Relaxed structures: Fm-3m Ir(110) on Cmcm ZrSi2(021)

6 cells of Ir(110) on 2 of ZrSi2(021), with [001] along [100]; the film is strained by +1.6% and −3.9% in the plane and +1.2% along its normal. The learned potential PET-MAD placed the film on the substrate, for up to three pairs of terminations. DFT then relaxed up to 6 Å on each side of the interface, with the rest of the substrate held and the rest of the film rigid, and the same atoms of each slab alone.

The interface (Ir54Si32Zr16), relaxed in r2SCAN+rVV10:
102
Lattice="3.682 0 0 0 16.5247 0 0 0 38.4" pbc="T T F"
Si 1.844 4.925 6.999
Si 0.003 13.188 6.999
Si 1.844 1.079 7.473
Si 0.003 9.341 7.473
Zr 0.002 6.698 8.075
Zr 1.843 14.96 8.075
Zr 3.682 3.138 8.234
Zr 1.84 11.4 8.234
Si 0.003 0.389 8.94
Si 1.844 8.651 8.94
Si 1.842 5.122 9.322
Si 0.001 13.384 9.322
Si 1.84 2.916 10.249
Si 3.681 11.178 10.249
Si 0 7.768 10.675
Si 1.841 16.031 10.675
Zr 0 5.053 11.337
Zr 1.841 13.316 11.337
Zr 3.681 1.437 11.601
Zr 1.84 9.699 11.601
Si 1.841 6.973 12.272
Si 0 15.236 12.272
Si 1.841 3.534 12.614
Si 0 11.796 12.614
Si 1.841 1.34 13.573
Si 0 9.602 13.573
Si 0 6.163 13.915
Si 1.841 14.425 13.915
Zr 0 3.418 14.572
Zr 1.841 11.724 14.65
Zr 0 16.356 14.842
Zr 1.841 8.089 14.896
Si 1.841 5.346 15.511
Si 0 13.635 15.737
Si 1.841 1.893 15.853
Si 0 10.182 15.873
Si 1.841 16.193 16.816
Si 0 8.07 17.027
Si 0 4.473 17.189
Si 1.841 12.873 17.274
Zr 0 1.77 17.755
Zr 1.841 10.103 17.801
Zr 1.841 6.4 18.12
Zr 0 14.815 18.365
Si 1.841 3.664 18.65
Si 1.841 0.303 19.04
Si 0 8.534 19.484
Si 0 11.392 19.453
Ir 1.841 12.849 19.702
Ir 1.841 2.063 20.507
Ir 1.841 10.133 20.541
Ir 1.841 7.429 20.581
Ir 1.841 4.782 20.653
Ir 1.841 15.324 20.653
Ir 0 0.513 21.875
Ir 0 11.584 21.921
Ir 0 3.35 21.957
Ir 0 6.057 22.015
Ir 0 8.786 22.037
Ir 0 14.233 22.009
Ir 1.841 1.909 23.226
Ir 1.841 10.201 23.322
Ir 1.841 12.875 23.338
Ir 1.841 15.661 23.261
Ir 1.841 4.672 23.363
Ir 1.841 7.428 23.36
Ir 0 0.515 24.665
Ir 0 3.26 24.684
Ir 0 6.049 24.724
Ir 0 8.83 24.726
Ir 0 11.547 24.742
Ir 0 14.304 24.709
Ir 1.841 1.908 26.09
Ir 1.841 4.662 26.09
Ir 1.841 7.416 26.09
Ir 1.841 10.17 26.09
Ir 1.841 12.924 26.09
Ir 1.841 15.678 26.09
Ir 0.001 0.531 27.415
Ir 0.001 3.285 27.415
Ir 0.001 6.039 27.415
Ir 0.001 8.793 27.415
Ir 0.001 11.547 27.415
Ir 0.001 14.301 27.415
Ir 1.843 1.907 28.809
Ir 1.843 4.661 28.809
Ir 1.843 7.415 28.809
Ir 1.843 10.169 28.809
Ir 1.843 12.923 28.809
Ir 1.843 15.677 28.809
Ir 0.004 0.529 30.211
Ir 0.004 3.284 30.211
Ir 0.004 6.038 30.211
Ir 0.004 8.792 30.211
Ir 0.004 11.546 30.211
Ir 0.004 14.3 30.211
Ir 1.845 1.907 31.446
Ir 1.845 4.661 31.446
Ir 1.845 7.415 31.446
Ir 1.845 10.169 31.446
Ir 1.845 12.923 31.446
Ir 1.845 15.677 31.446

The strained slab of Fm-3m Ir(110) alone (Ir54), relaxed in r2SCAN+rVV10:
54
Lattice="3.682 0 0 0 16.5247 0 0 0 24" pbc="T T F"
Ir 1.842 1.904 6.629
Ir 1.843 4.659 6.629
Ir 1.842 7.412 6.629
Ir 1.843 10.167 6.629
Ir 1.842 12.921 6.63
Ir 1.842 15.675 6.63
Ir 0.001 0.527 7.877
Ir 0.001 3.282 7.877
Ir 0.001 6.036 7.877
Ir 0.001 8.79 7.877
Ir 0.001 11.544 7.877
Ir 0.001 14.298 7.877
Ir 1.842 1.905 9.265
Ir 1.842 4.659 9.265
Ir 1.842 7.413 9.265
Ir 1.842 10.167 9.265
Ir 1.842 12.921 9.265
Ir 1.842 15.675 9.265
Ir 0 0.528 10.647
Ir 0 3.282 10.647
Ir 0 6.036 10.647
Ir 0 8.79 10.647
Ir 0 11.544 10.647
Ir 0 14.298 10.647
Ir 1.841 1.905 12.009
Ir 1.841 4.659 12.009
Ir 1.841 7.413 12.009
Ir 1.841 10.168 12.009
Ir 1.841 12.922 12.009
Ir 1.841 15.676 12.009
Ir 0 0.528 13.334
Ir 0 3.282 13.334
Ir 0 6.036 13.334
Ir 0 8.79 13.334
Ir 0 11.545 13.334
Ir 0 14.299 13.334
Ir 1.842 1.904 14.728
Ir 1.842 4.658 14.728
Ir 1.842 7.412 14.728
Ir 1.842 10.166 14.728
Ir 1.842 12.921 14.728
Ir 1.842 15.675 14.728
Ir 0.003 0.527 16.13
Ir 0.003 3.281 16.13
Ir 0.003 6.035 16.13
Ir 0.003 8.789 16.13
Ir 0.003 11.543 16.13
Ir 0.003 14.297 16.13
Ir 1.845 1.904 17.366
Ir 1.845 4.658 17.366
Ir 1.845 7.412 17.366
Ir 1.845 10.166 17.366
Ir 1.845 12.921 17.366
Ir 1.845 15.675 17.366
